Relaxed structures from a DFT study of Bi on Ge's site at the 30° Shockley partial in Ge (Fd-3m)

They can include metastable forms and reference structures, such as a clean host or a free molecule. Learned potentials proposed many of the starting structures, and made any amorphous part.

The defect in the dipole's cell (BiGe575, net moment 0.6 μB), relaxed in r2SCAN:
576
Lattice="21.4749 -19.7064 0.976 20.3655 19.7064 -0.8394 0 0 16.0607" pbc="T T T"
Ge 12.514 9.415 -0.339
Ge 28.769 10.257 -0.279
Ge 17.225 6.141 -0.163
Ge 26.492 6.964 -0.189
Ge 26.472 9.413 -0.198
Ge 14.855 10.225 -0.217
Ge 14.885 12.695 -0.195
Ge 21.941 2.859 -0.051
Ge 17.279 3.684 -0.093
Ge 24.243 3.686 -0.078
Ge 24.187 6.14 -0.135
Ge 19.546 6.956 -0.134
Ge 19.527 9.414 -0.15
Ge 21.846 10.232 -0.146
Ge 21.856 12.69 -0.117
Ge 17.224 13.508 -0.125
Ge 24.17 13.513 -0.145
Ge 24.209 15.969 -0.077
Ge 17.294 15.969 -0.043
Ge 19.63 16.808 -0.022
Ge 19.743 -0.418 0.087
Ge 15.199 0.404 0.074
Ge 22.04 0.404 0.065
Ge 12.935 -0.43 0.156
Ge 12.97 -2.9 0.288
Ge 26.885 -2.865 0.262
Ge 29.308 -6.974 0.421
Ge 31.609 -3.652 0.445
Ge 10.747 -6.3 0.46
Ge 31.642 -6.137 0.527
Ge 10.742 -3.895 0.458
Ge 8.41 -7.019 0.584
Ge 6.144 -2.896 0.701
Ge 34.016 -3.091 0.844
Ge 6.206 -0.412 0.875
Ge 3.951 0.427 0.974
Ge 41.302 -0.426 1.109
Ge 39.02 0.428 1.172
Ge 4.234 2.885 1.197
Bi 34.22 -0.391 1.285
Ge 6.602 3.685 1.276
Ge 6.647 6.151 1.366
Ge 34.567 3.762 1.502
Ge 34.587 6.209 1.539
Ge 8.996 6.934 1.579
Ge 11.345 10.256 1.642
Ge 32.237 3.063 1.737
Ge 13.712 6.132 1.747
Ge 29.954 7.018 1.676
Ge 29.942 9.456 1.697
Ge 9.601 -0.653 1.793
Ge 11.436 2.807 1.752
Ge 13.755 3.667 1.834
Ge 27.664 6.158 1.807
Ge 16.041 6.953 1.828
Ge 16.032 9.417 1.806
Ge 25.314 10.228 1.819
Ge 25.315 12.677 1.842
Ge 18.458 2.86 1.939
Ge 25.415 2.866 1.93
Ge 20.77 3.68 1.944
Ge 27.706 3.705 1.865
Ge 20.713 6.136 1.883
Ge 23.025 6.955 1.873
Ge 23.003 9.409 1.858
Ge 18.36 10.232 1.855
Ge 18.38 12.693 1.886
Ge 20.705 13.515 1.901
Ge 30.023 -0.409 2.028
Ge 25.547 0.41 2.02
Ge 20.76 15.974 1.977
Ge 23.081 16.806 1.956
Ge 16.286 -0.42 2.135
Ge 23.248 -0.418 2.06
Ge 11.75 0.382 2.137
Ge 18.585 0.407 2.092
Ge 18.769 -16.805 2.191
Ge 21.094 -15.983 2.168
Ge 21.142 -13.523 2.246
Ge 21.065 -3.691 2.207
Ge 16.421 -2.876 2.225
Ge 23.377 -2.872 2.212
Ge 16.53 -12.683 2.307
Ge 23.468 -12.708 2.262
Ge 16.525 -10.232 2.332
Ge 23.48 -10.246 2.294
Ge 18.838 -9.417 2.292
Ge 25.809 -9.435 2.342
Ge 18.812 -6.963 2.279
Ge 25.794 -6.97 2.322
Ge 14.173 -6.163 2.347
Ge 21.125 -6.146 2.268
Ge 14.129 -3.71 2.292
Ge 28.078 -3.683 2.314
Ge 28.123 -6.151 2.403
Ge 9.583 -3.009 2.432
Ge 30.402 -2.829 2.403
Ge 30.49 -10.288 2.509
Ge 11.895 -9.455 2.457
Ge 11.882 -7.018 2.48
Ge 32.067 0.756 2.5
Ge 32.838 -6.965 2.575
Ge 7.256 -6.216 2.611
Ge 7.279 -3.778 2.654
Ge 35.195 -6.2 2.79
Ge 7.579 0.374 2.798
Ge 35.255 -3.734 2.892
Ge 37.615 -2.903 2.945
Ge 2.838 -0.428 2.974
Ge 0.555 0.418 3.036
Ge 37.921 -0.445 3.179
Ge 7.802 2.822 3.264
Ge 35.709 0.474 3.415
Ge 35.712 2.946 3.48
Ge 10.176 6.075 3.622
Ge 33.429 7.018 3.57
Ge 10.172 3.58 3.687
Ge 31.083 3.919 3.726
Ge 31.085 6.321 3.706
Ge 12.511 6.931 3.727
Ge 12.515 9.415 3.68
Ge 28.787 10.241 3.735
Ge 26.503 6.97 3.824
Ge 26.478 9.42 3.815
Ge 14.855 10.225 3.805
Ge 14.882 12.694 3.838
Ge 14.95 2.852 3.886
Ge 28.861 2.894 3.872
Ge 17.272 3.676 3.925
Ge 24.25 3.684 3.936
Ge 17.219 6.136 3.853
Ge 24.198 6.139 3.878
Ge 19.541 6.953 3.882
Ge 19.527 9.412 3.864
Ge 21.847 10.233 3.869
Ge 21.863 12.692 3.895
Ge 17.218 13.514 3.897
Ge 24.181 13.513 3.868
Ge 24.23 15.972 3.933
Ge 28.87 0.42 4.021
Ge 21.949 2.861 3.961
Ge 17.273 15.976 3.984
Ge 19.612 16.806 4
Ge 19.793 -0.415 4.088
Ge 26.611 -0.419 4.091
Ge 15.074 0.4 4.123
Ge 22.09 0.407 4.066
Ge 22.224 -16.817 4.167
Ge 17.655 -15.957 4.229
Ge 24.563 -15.988 4.189
Ge 17.593 -3.695 4.232
Ge 24.554 -3.698 4.244
Ge 19.895 -2.87 4.204
Ge 12.767 -0.457 4.234
Ge 17.68 -13.504 4.297
Ge 24.621 -13.527 4.273
Ge 19.995 -12.693 4.266
Ge 26.96 -12.717 4.339
Ge 19.996 -10.237 4.297
Ge 22.315 -9.424 4.299
Ge 15.346 -6.969 4.342
Ge 22.291 -6.967 4.285
Ge 24.612 -6.155 4.314
Ge 17.651 -6.148 4.288
Ge 12.972 -2.903 4.31
Ge 26.868 -2.866 4.285
Ge 13.069 -10.258 4.431
Ge 26.984 -10.247 4.364
Ge 15.368 -9.418 4.351
Ge 29.33 -6.953 4.438
Ge 29.324 -9.437 4.488
Ge 10.7 -6.171 4.484
Ge 31.67 -6.102 4.541
Ge 10.684 -3.709 4.49
Ge 31.682 -3.608 4.475
Ge 8.407 -7.019 4.6
Ge 6.188 -2.925 4.706
Ge 6.404 -0.46 4.82
Ge 34.068 -2.862 4.879
Ge 4.104 0.407 4.937
Ge 32.283 0.665 5.019
Ge 41.246 -0.429 5.171
Ge 4.258 2.876 5.2
Ge 34.424 -0.424 5.286
Ge 38.963 0.417 5.251
Ge 6.617 3.677 5.27
Ge 6.658 6.147 5.37
Ge 34.581 3.81 5.504
Ge 32.286 3.028 5.633
Ge 34.591 6.241 5.559
Ge 9.003 6.936 5.588
Ge 29.939 9.468 5.744
Ge 11.346 10.266 5.657
Ge 11.405 2.79 5.782
Ge 13.702 6.119 5.767
Ge 27.657 6.163 5.83
Ge 16.035 6.943 5.845
Ge 29.945 7.035 5.753
Ge 16.032 9.407 5.821
Ge 25.313 10.224 5.834
Ge 30.231 -0.373 5.948
Ge 18.464 2.861 5.95
Ge 13.738 3.649 5.855
Ge 27.697 3.709 5.877
Ge 20.716 6.136 5.895
Ge 23.027 6.954 5.884
Ge 23.003 9.407 5.871
Ge 18.36 10.228 5.869
Ge 18.385 12.69 5.896
Ge 25.31 12.673 5.863
Ge 20.711 13.513 5.912
Ge 25.407 2.869 5.955
Ge 20.773 3.68 5.957
Ge 20.768 15.972 5.984
Ge 23.092 16.807 5.961
Ge 16.324 -0.422 6.099
Ge 23.212 -0.419 6.114
Ge 18.614 0.408 6.073
Ge 25.498 0.414 6.095
Ge 18.762 -16.814 6.218
Ge 21.086 -15.982 6.192
Ge 21.062 -3.691 6.226
Ge 16.426 -2.877 6.231
Ge 23.371 -2.873 6.231
Ge 21.137 -13.522 6.266
Ge 16.535 -12.672 6.32
Ge 23.463 -12.701 6.281
Ge 16.529 -10.225 6.349
Ge 23.482 -10.24 6.31
Ge 18.84 -9.413 6.31
Ge 18.811 -6.961 6.3
Ge 25.803 -6.962 6.336
Ge 21.123 -6.146 6.287
Ge 14.135 -3.713 6.313
Ge 28.095 -3.665 6.327
Ge 11.578 0.357 6.26
Ge 11.896 -9.459 6.444
Ge 25.812 -9.427 6.36
Ge 11.887 -7.023 6.442
Ge 14.179 -6.166 6.356
Ge 28.135 -6.136 6.414
Ge 30.428 -2.807 6.402
Ge 30.493 -10.284 6.523
Ge 32.837 -6.954 6.593
Ge 7.249 -6.222 6.632
Ge 9.55 -2.998 6.581
Ge 7.257 -3.787 6.701
Ge 35.183 -6.164 6.805
Ge 35.231 -3.691 6.903
Ge 2.91 -0.426 6.931
Ge 7.395 0.412 6.921
Ge 37.59 -2.887 6.974
Ge 0.627 0.418 7.005
Ge 37.746 -0.417 7.234
Ge 9.532 -0.647 7.256
Ge 7.766 2.846 7.297
Ge 35.445 0.459 7.365
Ge 35.66 2.925 7.481
Ge 10.167 6.081 7.641
Ge 33.427 7.03 7.59
Ge 10.154 3.588 7.708
Ge 31.145 3.723 7.716
Ge 31.134 6.183 7.71
Ge 12.506 6.934 7.742
Ge 12.516 9.417 7.691
Ge 26.491 6.965 7.844
Ge 26.471 9.414 7.832
Ge 14.855 10.23 7.812
Ge 28.768 10.261 7.755
Ge 14.885 12.701 7.833
Ge 14.966 2.851 7.897
Ge 28.861 2.9 7.88
Ge 17.281 3.681 7.937
Ge 17.227 6.137 7.866
Ge 24.186 6.14 7.896
Ge 19.547 6.956 7.896
Ge 19.529 9.414 7.88
Ge 21.848 10.231 7.884
Ge 21.858 12.689 7.912
Ge 17.224 13.514 7.902
Ge 24.172 13.512 7.885
Ge 29.053 0.452 7.967
Ge 21.94 2.86 7.98
Ge 24.241 3.687 7.955
Ge 17.29 15.975 7.982
Ge 24.21 15.968 7.952
Ge 19.628 16.807 8.006
Ge 19.741 -0.417 8.119
Ge 26.751 -0.412 8.069
Ge 15.2 0.403 8.104
Ge 22.037 0.405 8.099
Ge 22.241 -16.817 8.175
Ge 17.62 -15.977 8.246
Ge 24.577 -15.989 8.194
Ge 17.585 -3.691 8.25
Ge 19.886 -2.871 8.221
Ge 12.936 -0.431 8.186
Ge 17.664 -13.518 8.313
Ge 24.629 -13.528 8.28
Ge 19.983 -12.7 8.283
Ge 26.968 -12.724 8.349
Ge 19.995 -10.242 8.312
Ge 22.315 -9.424 8.315
Ge 22.297 -6.965 8.299
Ge 17.64 -6.146 8.306
Ge 24.619 -6.149 8.327
Ge 24.561 -3.69 8.256
Ge 12.971 -2.9 8.318
Ge 26.883 -2.864 8.296
Ge 26.987 -10.252 8.376
Ge 15.362 -9.422 8.368
Ge 15.334 -6.972 8.361
Ge 13.049 -10.232 8.452
Ge 29.324 -9.436 8.501
Ge 29.327 -6.951 8.453
Ge 10.747 -6.299 8.489
Ge 10.742 -3.894 8.488
Ge 31.667 -3.598 8.492
Ge 8.41 -7.017 8.616
Ge 31.662 -6.094 8.558
Ge 6.145 -2.896 8.73
Ge 34.038 -2.837 8.906
Ge 6.211 -0.412 8.903
Ge 3.958 0.428 9
Ge 41.304 -0.427 9.133
Ge 39.021 0.419 9.192
Ge 4.237 2.886 9.226
Ge 6.604 3.686 9.305
Ge 34.255 -0.384 9.366
Ge 6.649 6.153 9.396
Ge 34.561 3.781 9.528
Ge 34.584 6.219 9.572
Ge 8.998 6.938 9.608
Ge 29.952 7.022 9.713
Ge 29.941 9.459 9.731
Ge 11.347 10.264 9.67
Ge 9.602 -0.654 9.823
Ge 11.436 2.807 9.782
Ge 32.258 3.009 9.76
Ge 13.713 6.131 9.776
Ge 27.663 6.159 9.839
Ge 16.035 9.412 9.829
Ge 25.314 10.228 9.85
Ge 13.755 3.667 9.864
Ge 27.705 3.706 9.897
Ge 20.713 6.136 9.914
Ge 16.042 6.95 9.855
Ge 23.025 6.955 9.905
Ge 23.003 9.409 9.889
Ge 18.361 10.232 9.883
Ge 18.381 12.694 9.911
Ge 25.316 12.677 9.873
Ge 20.706 13.514 9.929
Ge 18.459 2.86 9.97
Ge 25.414 2.867 9.962
Ge 20.769 3.68 9.976
Ge 20.761 15.972 10.004
Ge 23.082 16.805 9.984
Ge 23.246 -0.418 10.094
Ge 30.085 -0.392 10.052
Ge 18.584 0.407 10.124
Ge 25.544 0.411 10.056
Ge 18.771 -16.815 10.219
Ge 21.093 -15.984 10.197
Ge 21.065 -3.69 10.238
Ge 23.375 -2.872 10.242
Ge 16.285 -0.42 10.166
Ge 11.751 0.382 10.167
Ge 21.141 -13.525 10.276
Ge 16.527 -12.681 10.337
Ge 23.467 -12.708 10.292
Ge 23.481 -10.247 10.324
Ge 18.838 -9.416 10.322
Ge 18.813 -6.963 10.31
Ge 21.125 -6.146 10.298
Ge 14.129 -3.709 10.323
Ge 28.079 -3.682 10.345
Ge 16.421 -2.875 10.256
Ge 16.526 -10.231 10.363
Ge 25.81 -9.434 10.372
Ge 25.796 -6.97 10.352
Ge 14.173 -6.161 10.379
Ge 28.125 -6.148 10.432
Ge 30.397 -2.82 10.422
Ge 32.235 0.648 10.383
Ge 30.493 -10.283 10.538
Ge 11.893 -9.449 10.489
Ge 11.881 -7.013 10.511
Ge 9.583 -3.01 10.463
Ge 32.843 -6.957 10.598
Ge 7.255 -6.214 10.643
Ge 7.279 -3.777 10.684
Ge 35.193 -6.173 10.805
Ge 7.579 0.374 10.829
Ge 35.249 -3.705 10.886
Ge 37.615 -2.899 10.973
Ge 2.846 -0.429 10.998
Ge 0.567 0.418 11.053
Ge 37.904 -0.44 11.189
Ge 35.651 0.411 11.259
Ge 7.802 2.822 11.294
Ge 35.704 2.894 11.473
Ge 33.425 7.026 11.595
Ge 10.172 3.58 11.716
Ge 31.096 3.89 11.734
Ge 10.175 6.075 11.651
Ge 31.091 6.298 11.728
Ge 12.516 9.414 11.705
Ge 12.511 6.931 11.755
Ge 26.477 9.421 11.847
Ge 14.856 10.221 11.824
Ge 28.786 10.243 11.768
Ge 14.884 12.689 11.841
Ge 14.95 2.852 11.916
Ge 28.868 2.893 11.899
Ge 17.218 6.136 11.883
Ge 24.198 6.14 11.909
Ge 19.54 6.954 11.912
Ge 26.502 6.971 11.855
Ge 19.527 9.413 11.894
Ge 21.846 10.234 11.899
Ge 21.863 12.692 11.926
Ge 17.219 13.51 11.923
Ge 24.181 13.514 11.898
Ge 28.901 0.422 12.033
Ge 21.948 2.862 11.993
Ge 17.272 3.676 11.955
Ge 24.249 3.685 11.966
Ge 17.28 15.972 12.001
Ge 24.23 15.972 11.963
Ge 19.617 16.804 12.027
Ge 19.792 -0.415 12.12
Ge 26.636 -0.415 12.113
Ge 22.088 0.408 12.098
Ge 22.227 -16.817 12.194
Ge 24.565 -15.988 12.219
Ge 19.895 -2.869 12.235
Ge 15.073 0.401 12.154
Ge 17.64 -15.974 12.25
Ge 17.674 -13.517 12.323
Ge 24.622 -13.527 12.302
Ge 19.99 -12.699 12.294
Ge 19.994 -10.241 12.325
Ge 22.314 -9.426 12.328
Ge 22.291 -6.968 12.315
Ge 24.612 -6.155 12.342
Ge 17.651 -6.147 12.318
Ge 17.593 -3.694 12.263
Ge 24.553 -3.697 12.273
Ge 12.972 -2.903 12.341
Ge 26.866 -2.865 12.31
Ge 12.767 -0.457 12.265
Ge 26.961 -12.717 12.369
Ge 26.985 -10.248 12.393
Ge 15.368 -9.417 12.38
Ge 15.346 -6.968 12.373
Ge 13.067 -10.252 12.462
Ge 29.324 -9.437 12.517
Ge 29.331 -6.954 12.465
Ge 10.699 -6.169 12.517
Ge 10.684 -3.708 12.522
Ge 31.683 -3.61 12.489
Ge 8.406 -7.018 12.632
Ge 31.67 -6.103 12.565
Ge 6.188 -2.925 12.737
Ge 34.077 -2.874 12.89
Ge 6.403 -0.459 12.851
Ge 4.102 0.407 12.968
Ge 32.309 0.642 12.953
Ge 34.451 -0.433 13.211
Ge 41.261 -0.432 13.184
Ge 38.985 0.417 13.241
Ge 4.256 2.875 13.23
Ge 6.616 3.676 13.301
Ge 6.657 6.145 13.4
Ge 34.582 3.8 13.492
Ge 32.296 2.992 13.638
Ge 34.59 6.234 13.574
Ge 9.002 6.933 13.618
Ge 11.345 10.259 13.685
Ge 11.404 2.79 13.813
Ge 13.701 6.12 13.797
Ge 29.949 7.025 13.772
Ge 16.03 9.41 13.847
Ge 29.942 9.46 13.77
Ge 13.737 3.649 13.885
Ge 27.699 3.708 13.901
Ge 20.715 6.136 13.926
Ge 27.659 6.161 13.859
Ge 16.034 6.945 13.874
Ge 23.027 6.954 13.915
Ge 23.002 9.408 13.902
Ge 18.359 10.227 13.899
Ge 25.312 10.225 13.866
Ge 18.384 12.689 13.925
Ge 25.309 12.673 13.895
Ge 20.71 13.514 13.943
Ge 30.265 -0.371 13.956
Ge 18.463 2.862 13.981
Ge 25.409 2.868 13.984
Ge 20.773 3.681 13.988
Ge 20.768 15.973 14.014
Ge 23.092 16.807 13.992
Ge 16.323 -0.422 14.13
Ge 23.219 -0.419 14.14
Ge 18.612 0.408 14.105
Ge 25.508 0.412 14.115
Ge 18.766 -16.814 14.237
Ge 21.089 -15.982 14.218
Ge 21.137 -13.522 14.293
Ge 16.534 -12.675 14.344
Ge 23.463 -12.702 14.31
Ge 23.481 -10.241 14.339
Ge 18.84 -9.415 14.339
Ge 18.811 -6.962 14.329
Ge 21.123 -6.146 14.317
Ge 14.135 -3.713 14.344
Ge 21.062 -3.691 14.256
Ge 16.426 -2.877 14.262
Ge 23.372 -2.873 14.261
Ge 11.576 0.357 14.29
Ge 16.528 -10.228 14.377
Ge 25.811 -9.429 14.389
Ge 25.801 -6.964 14.365
Ge 14.179 -6.166 14.386
Ge 28.133 -6.141 14.441
Ge 28.09 -3.669 14.35
Ge 30.422 -2.811 14.409
Ge 11.896 -9.46 14.476
Ge 11.887 -7.024 14.474
Ge 30.491 -10.289 14.552
Ge 32.834 -6.963 14.616
Ge 9.55 -2.998 14.613
Ge 7.247 -6.221 14.663
Ge 7.256 -3.786 14.733
Ge 35.191 -6.201 14.818
Ge 35.256 -3.739 14.88
Ge 37.605 -2.904 15.002
Ge 2.905 -0.426 14.963
Ge 0.62 0.417 15.034
Ge 7.392 0.412 14.954
Ge 37.826 -0.437 15.237
Ge 35.589 0.524 15.167
Ge 9.53 -0.647 15.287
Ge 7.765 2.845 15.328
Ge 35.677 2.969 15.482
Ge 33.432 7.017 15.612
Ge 10.153 3.587 15.739
Ge 31.145 3.712 15.72
Ge 10.166 6.08 15.672
Ge 31.137 6.174 15.731
Ge 12.505 6.933 15.773
Ge 14.965 2.851 15.928
Ge 28.861 2.898 15.906
Ge 29.062 0.452 15.974
Ge 26.757 -0.413 16.09
Ge 22.238 -16.818 16.203
Ge 24.575 -15.992 16.224
Ge 17.64 -15.963 16.267
Ge 17.671 -13.507 16.339
Ge 24.625 -13.532 16.31
Ge 19.99 -12.695 16.311
Ge 19.997 -10.238 16.341
Ge 22.317 -9.422 16.345
Ge 22.298 -6.964 16.329
Ge 17.64 -6.148 16.336
Ge 17.585 -3.693 16.28
Ge 24.563 -3.689 16.286
Ge 19.887 -2.871 16.252
Ge 26.964 -12.731 16.379
Ge 26.98 -10.261 16.406
Ge 15.362 -9.425 16.397
Ge 15.334 -6.975 16.391
Ge 24.621 -6.149 16.357
Ge 13.052 -10.242 16.48
Ge 29.315 -9.453 16.532
